Relaxed structures from a DFT study of these cases:
- an O vacancy with added N near the interface of amorphous HfO2 on amorphous In3GaZn2O8
- an O vacancy near the interface of amorphous HfO2 on amorphous In3GaZn2O8

They can include metastable forms and reference structures, such as a clean host or a free molecule. Learned potentials proposed many of the starting structures, and made any amorphous part.

A periodic cell (Ga10Hf40In30NO159Zn20, net moment 1 μB), relaxed in r2SCAN:
260
Lattice="11 0 0 0 11 0 0 0 26.6804" pbc="T T T"
O 4.336 5.724 0.347
In 1.712 9.269 0.28
O 5.088 10.961 0.523
Ga 0.832 4.107 0.735
O 10.429 5.383 0.836
O 3.445 8.246 0.754
In 9.646 1.833 0.958
Zn 5.091 1.845 1.077
O 0.328 7.843 1.151
O 6.969 5.29 1.42
Zn 6.879 7.386 1.445
O 7.441 9.667 1.491
O 8.819 7.344 1.596
In 9.628 9.383 1.816
O 0.575 2.626 1.906
O 1.863 5.144 1.899
O 0.754 10.245 1.939
In 1.914 0.994 2.046
In 4.821 9.488 1.999
In 3.614 6.389 2.163
Zn 7.247 0.414 2.3
In 8.858 5.262 2.31
O 3.622 2.14 2.395
Ga 0.714 6.503 2.401
O 9.274 0.407 2.496
O 6.447 2.251 2.513
Zn 5.918 4.093 2.454
O 9.14 3.203 2.735
O 5.336 7.566 2.756
O 3.168 10.445 3.062
O 2.101 7.35 3.312
O 4.609 4.951 3.532
O 10.49 5.913 3.638
O 5.819 10.681 3.559
In 1.553 9.258 3.729
Zn 3.29 3.47 3.784
Zn 4.344 0.853 3.922
In 10.983 3.458 3.943
O 10.292 9.111 3.919
Zn 7.775 2.466 3.975
O 7.874 5.604 4.212
O 0.816 1.323 4.272
In 10.024 0.191 4.523
In 5.787 6.6 4.647
In 9.239 7.366 4.641
O 1.778 4.061 4.789
O 7.316 8.134 4.759
O 8.062 0.732 4.953
O 3.687 2.022 5.275
In 6.716 9.962 5.318
O 6.913 3.099 5.647
O 9.706 3.62 5.592
O 3.832 6.91 5.638
O 1.879 9.268 5.786
Ga 7.972 4.655 5.865
In 1.785 1.298 6.175
In 2.569 5.344 6.201
O 6.375 5.631 6.349
Zn 5.022 3.113 6.422
O 4.841 9.586 6.372
O 10.745 0.088 6.496
O 9.89 7.903 6.543
Ga 3.37 8.43 6.534
In 7.628 1.5 6.946
Zn 0.281 9.199 6.905
O 7.51 10.4 7.201
O 5.568 1.491 7.427
O 3.838 4.249 7.396
O 8.807 5.255 7.469
O 0.974 5.538 7.46
In 10.567 3.958 7.601
Ga 4.584 10.958 7.58
N 2.725 0.14 7.739
O 0.935 2.298 7.896
Ga 9.165 6.995 7.926
O 9.126 2.33 8.061
Zn 6.392 5.95 8.174
O 2.852 8.05 8.283
In 10.363 0.603 8.515
O 7.573 7.517 8.759
O 0.407 9.704 8.831
O 6.349 4.036 8.909
Zn 1.447 6.696 8.962
In 7.133 9.636 9.068
O 10.418 7.007 9.297
O 5.122 10.466 9.344
Zn 2.029 2.038 9.445
In 4.317 4.461 9.432
Zn 5.567 1.553 9.534
In 2.447 9.737 9.537
O 7.383 1.26 9.72
O 3.949 2.447 9.846
In 8.086 3.389 9.76
O 10.092 4.239 9.808
O 5.276 6.42 9.783
O 9.064 10.057 9.778
O 2.652 5.627 10.205
Ga 10.459 8.784 10.262
O 10.487 1.229 10.487
O 2.296 0.471 10.691
O 1.337 8.039 10.718
Ga 9.818 5.906 10.786
In 7.002 7.043 10.964
In 3.768 7.2 11.031
O 6.61 9.082 11.098
O 1.657 2.972 11.216
O 8.039 5.27 11.191
In 8.595 0.592 11.27
O 9.161 7.672 11.338
O 3.6 9.192 11.411
In 10.617 3.049 11.63
Ga 5.179 10.133 11.567
O 8.529 2.703 11.803
Zn 0.777 0.386 11.862
In 3.561 1.934 11.924
O 5.434 0.902 12.133
O 4.046 4.059 12.12
In 2.051 4.812 12.111
O 10.798 9.699 12.085
O 10.898 5.269 12.186
O 5.381 6.776 12.507
In 1.305 8.327 12.805
Zn 8.056 4.226 12.915
O 8.028 10.688 13.019
In 9.113 8.804 13.11
O 10.805 1.491 13.159
O 2.593 6.614 13.175
Ga 4.984 5.118 13.251
O 2.592 0.982 13.536
O 5.191 9.87 13.621
O 6.399 4.116 13.791
O 1.219 3.92 13.948
O 10.684 7.507 13.895
Zn 5.854 8.051 13.966
O 7.705 7.705 14.072
Hf 6.368 0.425 14.225
Zn 3.373 10.379 14.343
O 9.213 4.586 14.419
Hf 10.978 5.589 14.392
Zn 9.79 0.714 14.715
Hf 1.183 2.028 14.695
O 2.245 8.777 14.655
O 4.321 5.317 14.993
O 5.202 1.935 15.065
Hf 3.14 7.003 15.348
O 8.077 0.431 15.396
O 0.491 10.939 15.381
Zn 8.29 6.725 15.571
O 10.439 2.422 15.672
O 4.896 8.001 15.655
Hf 5.822 3.91 15.765
O 1.49 5.917 15.831
O 5.844 10.761 16.15
O 2.466 2.387 16.219
O 9.999 5.96 16.264
O 3.113 10.733 16.284
O 7.484 2.807 16.365
Hf 9.257 3.868 16.441
O 6.952 5.459 16.379
Hf 1.367 9.739 16.687
Hf 4.344 1.217 16.843
O 7.647 7.951 17.047
Hf 5.815 8.94 17.201
Hf 7.798 0.931 17.33
O 4.66 3.407 17.331
O 2.503 7.844 17.27
O 10.804 8.299 17.376
O 0.143 4.119 17.59
Hf 0.651 6.426 17.667
O 9.488 10.698 17.661
Hf 2.026 3.325 17.913
O 9.242 2.095 18.245
O 8.626 4.658 18.216
O 5.95 1.282 18.306
Hf 9.046 8.819 18.339
Hf 7.081 6.031 18.35
O 5.307 7.395 18.418
O 4.497 9.91 18.515
O 7.228 10.039 18.51
O 1.296 10.679 18.473
O 3.367 1.882 18.669
O 2.192 5.191 18.714
O 0.9 2.143 19.119
Hf 10.49 0.575 19.237
O 5.971 4.827 19.33
Hf 5.244 3.008 19.448
Hf 10.057 3.692 19.442
Hf 3.609 8.157 19.382
O 10.682 5.882 19.502
O 8.346 7.202 19.495
O 1.494 7.728 19.733
O 10.019 9.497 19.994
Hf 5.903 10.703 20.037
Hf 2.509 0.678 20.095
O 6.836 2.461 20.502
Hf 1.528 5.788 20.647
O 4.526 1.042 20.725
O 9.834 1.952 20.705
O 8.719 4.514 20.733
O 3.626 6.582 20.658
O 2.724 9.713 20.733
O 5.087 9.039 20.903
O 0.641 0.188 21.007
O 0.496 3.999 21.035
O 4.282 3.693 21.136
Hf 9.29 6.361 21.159
Hf 0.706 9.08 21.2
O 7.341 10.666 21.375
O 2.304 1.925 21.718
O 0.103 6.992 21.876
Hf 7.496 3.497 22.007
Hf 0.321 2.144 22.096
O 8.027 7.63 22.098
Hf 4.39 5.493 22.228
O 6.402 5.206 22.38
O 2.254 5.648 22.541
Hf 3.918 9.126 22.603
Hf 4.158 2.148 22.659
Hf 8.205 9.545 22.677
O 1.971 8.568 22.822
O 10.223 9.402 22.8
O 4.209 0.024 23.116
O 8.837 5.372 23.089
O 6.197 2.364 23.249
O 8.912 2.618 23.273
O 4.824 7.362 23.265
O 4.029 4.047 23.627
O 0.597 0.679 23.73
O 0.455 3.258 23.81
Hf 7.223 6.613 23.802
Hf 1.352 6.878 23.843
O 8.62 10.941 24.248
O 7.244 8.679 24.26
Hf 9.743 4.2 24.535
O 3.221 1.824 24.553
Hf 7.53 1.715 24.692
Hf 10.502 10.248 24.704
O 6.135 0.213 24.938
O 10.906 5.928 24.883
O 3.755 9.188 24.863
O 5.732 5.787 25.007
O 2.8 6.303 25.056
O 0.59 8.508 25.25
Hf 4.131 0.11 25.27
Hf 1.189 1.883 25.285
O 8.056 3.529 25.483
O 8.358 6.322 25.487
Hf 3.873 4.298 25.608
Hf 4.471 7.374 25.645
Hf 7.268 9.903 26.104
O 10.865 0.545 26.217
O 10.61 3.104 26.18
O 9.273 9.161 26.213
O 5.31 3.117 26.334
O 2.17 3.507 26.274
Zn 6.762 4.689 26.295
Hf 9.993 7.112 26.35
O 2.407 0.318 26.52
O 7.946 0.974 26.645
O 6.042 8.286 26.575

A periodic cell (Ga10Hf40In30NO159Zn20, net moment 1 μB), relaxed in r2SCAN:
260
Lattice="11 0 0 0 11 0 0 0 26.6804" pbc="T T T"
O 4.348 5.743 0.324
In 1.726 9.261 0.264
O 5.069 0.015 0.507
Ga 0.846 4.093 0.741
O 3.475 8.265 0.72
In 9.631 1.845 0.949
O 10.513 5.402 0.907
Zn 5.073 1.887 1.062
O 0.401 7.799 1.125
O 7.003 5.308 1.425
Zn 6.908 7.402 1.422
O 7.431 9.657 1.467
O 8.856 7.346 1.58
In 9.621 9.395 1.793
O 0.581 2.623 1.91
O 0.707 10.225 1.905
In 1.883 0.967 1.986
O 1.942 5.06 1.986
In 4.861 9.513 1.953
In 3.659 6.508 2.107
Zn 7.227 0.428 2.25
In 8.883 5.272 2.334
O 3.57 2.182 2.383
Ga 0.734 6.467 2.402
O 9.238 0.414 2.475
O 6.416 2.281 2.506
Zn 5.925 4.128 2.456
O 9.136 3.206 2.757
O 5.386 7.615 2.754
O 3.136 10.428 2.932
Zn 3.029 3.798 3.305
O 2.117 7.353 3.289
O 4.598 5.026 3.467
O 5.803 10.715 3.514
O 10.512 5.921 3.662
In 1.549 9.264 3.712
Zn 4.282 0.891 3.791
O 10.271 9.095 3.889
Zn 7.742 2.439 3.963
In 10.985 3.411 3.975
O 7.891 5.628 4.233
O 0.687 1.3 4.253
In 9.948 0.138 4.512
In 5.771 6.591 4.658
In 9.244 7.381 4.67
O 1.852 3.937 4.8
O 8.006 0.701 4.941
O 7.289 8.104 4.859
In 6.65 9.955 5.304
O 3.533 1.418 5.425
O 9.791 3.672 5.641
O 7.049 3.105 5.673
O 3.84 6.918 5.67
O 1.852 9.288 5.77
Ga 8.081 4.661 5.853
In 1.544 1.251 6.204
In 2.603 5.281 6.212
O 4.745 9.719 6.271
O 6.311 5.52 6.36
O 10.651 0.075 6.511
Ga 3.368 8.472 6.53
O 9.892 7.953 6.552
Ga 4.257 0.436 6.832
Zn 5.486 3.596 6.854
In 7.63 1.437 6.96
Zn 0.306 9.205 6.965
O 7.449 10.362 7.204
O 5.564 1.582 7.393
O 8.808 5.329 7.448
O 3.815 4.245 7.491
O 1.002 5.557 7.456
In 10.563 4.008 7.67
N 2.673 0.233 7.825
O 0.857 2.311 7.942
Ga 9.138 7.069 7.938
O 9.079 2.337 8.082
Zn 6.353 6.07 8.171
O 2.86 8.088 8.271
In 10.316 0.587 8.558
O 7.527 7.564 8.749
O 6.319 4.091 8.798
O 0.455 9.746 8.861
Zn 1.461 6.738 8.959
In 7.014 9.678 9.095
O 10.407 7.024 9.285
Zn 5.389 1.311 9.391
Zn 2.041 2.01 9.432
In 4.298 4.465 9.545
In 2.612 9.803 9.527
O 4.99 10.385 9.614
O 7.263 1.24 9.703
O 9.028 10.048 9.74
In 8.002 3.365 9.751
O 10.031 4.249 9.803
O 5.259 6.437 9.817
O 3.947 2.44 9.864
O 2.634 5.649 10.227
Ga 10.488 8.801 10.255
O 10.425 1.219 10.515
O 2.292 0.48 10.739
O 1.346 8.03 10.702
Ga 9.791 5.914 10.778
In 6.993 7.065 11.003
In 3.739 7.217 11.076
In 8.509 0.579 11.244
O 1.63 2.978 11.2
O 7.993 5.267 11.168
O 6.651 9.092 11.188
O 9.161 7.668 11.329
In 10.58 3.047 11.61
O 3.538 9.176 11.597
Ga 5.155 10.135 11.571
O 8.478 2.701 11.777
Zn 0.745 0.394 11.854
In 3.567 1.925 11.933
O 4.045 4.077 12.082
In 2.021 4.808 12.11
O 10.798 9.697 12.07
O 5.435 0.903 12.236
O 10.86 5.254 12.18
O 5.366 6.775 12.531
In 1.339 8.359 12.786
Zn 8.041 4.229 12.906
O 8.07 10.716 13.047
In 9.116 8.808 13.096
O 10.807 1.518 13.158
O 2.567 6.601 13.197
Ga 4.969 5.114 13.255
O 2.603 1.006 13.567
O 5.206 9.866 13.678
O 6.387 4.114 13.794
O 10.701 7.522 13.877
O 1.219 3.939 13.957
Zn 5.859 8.052 13.978
O 7.712 7.698 14.058
Hf 6.358 0.436 14.221
Zn 3.378 10.38 14.334
O 9.197 4.606 14.411
Hf 10.973 5.609 14.382
Zn 9.771 0.727 14.681
Hf 1.177 2.043 14.692
O 2.237 8.784 14.676
O 4.305 5.308 14.995
O 5.196 1.946 15.091
Hf 3.134 7.003 15.347
O 8.073 0.452 15.405
O 0.477 10.954 15.378
Zn 8.283 6.727 15.564
O 10.426 2.436 15.669
O 4.895 7.988 15.672
Hf 5.811 3.914 15.769
O 1.484 5.928 15.839
O 2.457 2.394 16.227
O 5.848 10.778 16.179
O 9.996 5.971 16.258
O 3.11 10.737 16.287
O 7.478 2.824 16.378
Hf 9.252 3.879 16.43
O 6.939 5.471 16.38
Hf 1.361 9.753 16.667
Hf 4.337 1.221 16.847
O 7.644 7.964 17.042
Hf 5.813 8.952 17.199
Hf 7.789 0.939 17.326
O 4.651 3.427 17.345
O 2.508 7.846 17.29
O 10.802 8.309 17.373
O 0.139 4.129 17.593
Hf 0.646 6.438 17.662
O 9.483 10.704 17.662
Hf 2.022 3.335 17.913
O 8.623 4.667 18.215
O 5.942 1.293 18.314
O 9.239 2.099 18.251
Hf 7.074 6.039 18.347
Hf 9.043 8.827 18.332
O 5.307 7.406 18.426
O 4.491 9.92 18.524
O 7.227 10.046 18.522
O 1.291 10.687 18.471
O 3.361 1.895 18.675
O 2.188 5.202 18.719
O 0.894 2.153 19.123
Hf 10.486 0.581 19.231
O 5.977 4.835 19.348
Hf 5.238 3.016 19.439
Hf 10.051 3.696 19.432
Hf 3.595 8.165 19.354
O 10.678 5.889 19.504
O 8.345 7.208 19.488
O 1.48 7.734 19.735
O 10.012 9.501 19.998
Hf 5.907 10.718 20.039
Hf 2.504 0.683 20.086
O 6.828 2.454 20.502
Hf 1.527 5.795 20.641
O 4.52 1.054 20.725
O 9.826 1.958 20.709
O 8.718 4.518 20.734
O 3.622 6.603 20.653
O 2.722 9.717 20.728
O 5.096 9.059 20.913
O 0.64 0.197 21.005
O 0.491 4.008 21.036
O 4.279 3.704 21.13
Hf 9.296 6.365 21.139
Hf 0.704 9.088 21.191
O 7.342 10.683 21.387
O 2.301 1.937 21.712
O 0.102 6.995 21.883
Hf 7.494 3.493 21.992
Hf 0.319 2.157 22.081
O 8.032 7.631 22.091
Hf 4.4 5.507 22.204
O 6.414 5.213 22.379
O 2.263 5.65 22.534
Hf 4.152 2.162 22.645
Hf 3.912 9.143 22.584
Hf 8.21 9.545 22.666
O 1.967 8.575 22.818
O 10.225 9.415 22.797
O 4.194 0.043 23.11
O 8.861 5.383 23.085
O 6.192 2.371 23.252
O 8.901 2.623 23.278
O 4.808 7.375 23.271
O 4.039 4.067 23.615
O 0.608 0.684 23.725
O 0.443 3.263 23.811
Hf 7.261 6.6 23.799
Hf 1.356 6.88 23.826
O 7.273 8.662 24.264
O 8.618 10.934 24.258
Hf 9.733 4.214 24.538
O 3.219 1.85 24.554
Hf 7.524 1.72 24.682
Hf 10.512 10.259 24.692
O 6.136 0.2 24.919
O 10.934 5.919 24.902
O 3.752 9.206 24.853
O 5.761 5.799 24.996
O 2.807 6.312 25.05
O 0.591 8.514 25.239
Hf 4.129 0.128 25.254
Hf 1.181 1.903 25.269
O 8.058 3.521 25.496
O 8.402 6.283 25.494
Hf 3.873 4.317 25.587
Hf 4.49 7.388 25.588
Hf 7.285 9.899 26.073
O 10.847 0.578 26.203
O 10.61 3.134 26.195
O 9.294 9.158 26.213
O 5.314 3.146 26.325
O 2.18 3.519 26.28
Zn 6.771 4.7 26.301
Hf 10.032 7.122 26.351
O 2.388 0.319 26.501
O 7.927 0.975 26.648
O 6.043 8.299 26.557

A periodic cell (Ga10Hf40In30NO159Zn20, charge +1), relaxed in r2SCAN:
260
Lattice="11 0 0 0 11 0 0 0 26.6804" pbc="T T T"
In 1.701 9.261 0.23
O 4.325 5.768 0.334
O 5.017 0.03 0.537
Ga 0.843 4.095 0.735
O 3.448 8.298 0.76
In 9.631 1.847 0.933
O 10.495 5.39 0.901
Zn 4.992 1.906 1.061
O 0.381 7.793 1.117
O 6.967 5.337 1.425
O 7.42 9.617 1.447
Zn 6.88 7.449 1.452
O 8.839 7.325 1.589
In 9.611 9.369 1.754
O 0.573 2.639 1.914
O 0.719 10.211 1.897
In 1.867 0.973 2.007
O 1.935 5.079 1.972
In 4.769 9.554 2
Zn 7.186 0.454 2.078
In 3.637 6.53 2.118
In 8.847 5.251 2.315
O 9.21 0.386 2.412
O 3.543 2.192 2.42
Zn 5.88 4.137 2.413
Ga 0.707 6.459 2.394
O 6.372 2.295 2.474
O 9.111 3.187 2.74
O 5.347 7.652 2.787
O 3.113 10.522 3.1
Zn 3.003 3.82 3.305
O 2.075 7.352 3.315
O 5.794 10.761 3.448
O 4.578 5.038 3.465
O 10.493 5.869 3.649
In 1.512 9.264 3.692
Zn 4.343 0.992 3.876
Zn 7.692 2.41 3.911
O 10.243 9.052 3.864
In 10.944 3.423 3.965
O 0.614 1.24 4.153
O 7.878 5.589 4.253
In 9.863 0.084 4.42
In 9.221 7.332 4.641
In 5.748 6.553 4.665
O 1.805 3.953 4.776
O 7.966 0.672 4.889
O 7.274 8.051 4.867
In 6.62 9.922 5.175
O 4.046 2.045 5.467
O 7.063 3.05 5.638
O 9.768 3.609 5.658
O 3.78 6.892 5.654
O 1.796 9.428 5.779
Ga 8.041 4.608 5.862
In 1.37 0.931 6.046
O 4.702 9.654 6.135
In 2.587 5.256 6.19
O 6.219 5.41 6.356
O 10.496 0.011 6.484
N 3.311 1.336 6.549
O 9.916 7.832 6.534
Ga 3.304 8.465 6.475
Zn 5.349 3.402 6.672
In 7.731 1.398 6.907
Zn 0.224 9.146 6.964
O 7.336 10.324 7.098
Ga 4.609 0.136 7.253
O 5.75 1.585 7.505
O 8.77 5.247 7.484
O 1.01 5.456 7.478
In 10.577 3.916 7.647
O 3.75 4.186 7.574
O 0.881 2.17 7.808
Ga 9.17 6.984 7.947
Zn 2.78 2.515 8.148
Zn 6.372 6.003 8.148
O 9.075 2.287 8.177
O 2.775 8.085 8.199
In 10.477 0.641 8.617
O 7.564 7.525 8.723
O 0.616 9.83 8.764
O 6.335 4.061 8.874
Zn 1.495 6.676 8.946
In 7.16 9.702 9.021
O 4.574 10.493 8.984
O 10.455 7.035 9.289
Zn 5.478 1.378 9.53
In 2.62 9.691 9.63
O 7.229 0.814 9.725
O 3.931 2.432 9.741
In 8.075 3.476 9.736
In 4.394 4.478 9.692
O 9.179 9.995 9.674
O 10.107 4.269 9.797
O 5.299 6.443 9.81
O 2.653 5.684 10.246
Ga 10.549 8.815 10.25
O 10.422 1.205 10.573
O 1.336 8.101 10.717
O 2.258 0.33 10.784
Ga 9.843 5.939 10.806
In 7.042 7.093 10.945
O 6.468 9.113 10.921
O 8.051 5.284 11.171
In 3.826 7.157 11.166
In 8.561 0.541 11.267
O 9.149 7.693 11.332
O 1.654 2.985 11.377
O 3.643 9.137 11.546
In 10.617 3.043 11.591
In 3.397 1.832 11.741
O 8.459 2.688 11.691
Ga 5.199 10.093 11.799
Zn 0.747 0.403 11.895
O 4.144 4.129 11.962
O 5.34 0.9 12.129
O 10.778 9.707 12.111
In 2.071 4.813 12.154
O 10.889 5.266 12.203
O 5.49 6.776 12.546
In 1.344 8.378 12.811
Zn 8.086 4.2 12.894
O 7.931 10.62 12.977
In 9.15 8.802 13.139
O 10.787 1.533 13.199
Ga 5.055 5.082 13.218
O 2.645 6.64 13.155
O 2.62 1.019 13.575
O 5.232 9.854 13.72
O 6.436 4.061 13.79
O 10.734 7.521 13.892
O 1.261 3.994 14.031
O 7.755 7.701 14.101
Zn 5.904 8.008 14.054
Hf 6.386 0.458 14.263
O 9.22 4.562 14.416
Hf 10.973 5.603 14.404
Zn 3.355 10.421 14.367
Hf 1.224 2.082 14.671
O 2.285 8.776 14.67
Zn 9.854 0.729 14.787
O 4.338 5.303 14.938
O 5.202 1.941 15.098
Hf 3.163 6.999 15.345
O 8.11 0.459 15.369
O 0.532 10.926 15.39
Zn 8.299 6.719 15.607
O 10.489 2.426 15.718
O 4.913 7.981 15.701
Hf 5.825 3.912 15.768
O 1.498 5.962 15.843
O 2.482 2.38 16.24
O 5.9 10.786 16.186
O 10.002 5.955 16.267
O 3.152 10.717 16.317
O 7.492 2.808 16.365
Hf 9.273 3.855 16.441
O 6.929 5.475 16.387
Hf 1.391 9.736 16.7
Hf 4.346 1.231 16.864
O 7.647 7.962 17.058
Hf 5.822 8.955 17.234
Hf 7.792 0.928 17.324
O 4.675 3.427 17.347
O 2.535 7.849 17.301
O 10.815 8.302 17.382
O 0.145 4.135 17.607
O 9.487 10.7 17.65
Hf 0.663 6.435 17.68
Hf 2.017 3.325 17.92
O 8.623 4.656 18.212
O 5.953 1.294 18.32
O 9.235 2.092 18.252
Hf 9.053 8.821 18.337
Hf 7.078 6.031 18.361
O 5.319 7.405 18.446
O 4.505 9.922 18.542
O 7.237 10.047 18.534
O 1.299 10.68 18.484
O 3.369 1.9 18.686
O 2.198 5.193 18.725
O 0.893 2.143 19.125
Hf 10.485 0.575 19.235
Hf 10.048 3.691 19.441
O 5.982 4.834 19.369
Hf 3.602 8.159 19.369
Hf 5.241 3.017 19.452
O 10.678 5.88 19.511
O 8.354 7.202 19.492
O 1.48 7.722 19.73
O 10.013 9.505 19.997
Hf 2.508 0.678 20.093
Hf 5.913 10.725 20.056
O 6.822 2.441 20.516
Hf 1.526 5.785 20.648
O 4.518 1.049 20.737
O 9.825 1.95 20.71
O 8.709 4.508 20.735
O 3.62 6.601 20.667
O 2.724 9.707 20.731
O 5.103 9.062 20.929
O 0.642 0.189 21.007
O 0.488 3.999 21.038
O 4.274 3.7 21.14
Hf 9.293 6.353 21.146
Hf 0.706 9.08 21.19
O 7.354 10.689 21.392
O 2.299 1.93 21.717
O 0.099 6.988 21.885
Hf 7.488 3.486 22.004
Hf 0.32 2.147 22.083
O 8.023 7.615 22.09
Hf 4.39 5.496 22.216
O 6.402 5.202 22.387
O 2.256 5.64 22.54
Hf 3.907 9.137 22.591
Hf 4.146 2.153 22.656
Hf 8.206 9.53 22.659
O 1.959 8.566 22.816
O 10.218 9.409 22.789
O 4.196 0.031 23.121
O 8.845 5.364 23.087
O 6.184 2.363 23.267
O 8.885 2.609 23.29
O 4.801 7.374 23.286
O 4.024 4.055 23.624
O 0.602 0.674 23.724
O 0.433 3.252 23.811
Hf 7.241 6.587 23.797
Hf 1.342 6.873 23.823
O 7.267 8.646 24.254
O 8.6 10.918 24.265
Hf 9.721 4.196 24.539
O 3.206 1.833 24.556
Hf 7.507 1.706 24.693
Hf 10.501 10.252 24.68
O 6.119 0.184 24.945
O 10.918 5.907 24.895
O 3.71 9.201 24.872
O 5.737 5.787 24.996
O 2.788 6.308 25.056
O 0.577 8.503 25.226
Hf 4.112 0.119 25.267
Hf 1.176 1.894 25.27
O 8.054 3.497 25.521
O 8.381 6.259 25.496
Hf 3.861 4.333 25.593
Hf 4.474 7.386 25.593
Hf 7.28 9.858 26.051
O 10.831 0.564 26.198
O 10.611 3.126 26.192
O 9.287 9.132 26.198
O 5.295 3.166 26.344
O 2.177 3.51 26.283
Zn 6.774 4.71 26.298
Hf 10.015 7.096 26.342
O 2.369 0.326 26.516
O 6.028 8.284 26.534
O 7.901 0.956 26.671
